Relaxed crystal structures

TmAgW2O8 (C2/m), relaxed in r2SCAN:
{"group": "C2/m", "cell": {"a": 9.775, "b": 10.624, "c": 7.163, "beta": 126.93}, "sites": [["Ag", "4i", 0.1809, 0, 0.5176], ["Tm", "4g", 0, 0.193, 0], ["W", "4h", 0, 0.3323, 0.5], ["W", "4i", 0.2937, 0, 0.0302], ["O", "4i", 0.0585, 0, 0.8686], ["O", "4i", 0.4772, 0, 0.6615], ["O", "8j", 0.0473, 0.2321, 0.3482], ["O", "8j", 0.1692, 0.3686, 0.0877], ["O", "8j", 0.2273, 0.3744, 0.754]]}

TmAgW2O8 (I-4), relaxed in r2SCAN:
{"group": "I-4", "cell": {"a": 5.194, "c": 11.217}, "sites": [["W", "2a", 0, 0, 0], ["W", "2c", 0, 0.5, 0.25], ["Tm", "2b", 0, 0, 0.5], ["Ag", "2d", 0, 0.5, 0.75], ["O", "8g", 0.2423, 0.1711, 0.0814], ["O", "8g", 0.7565, 0.3551, 0.1585]]}
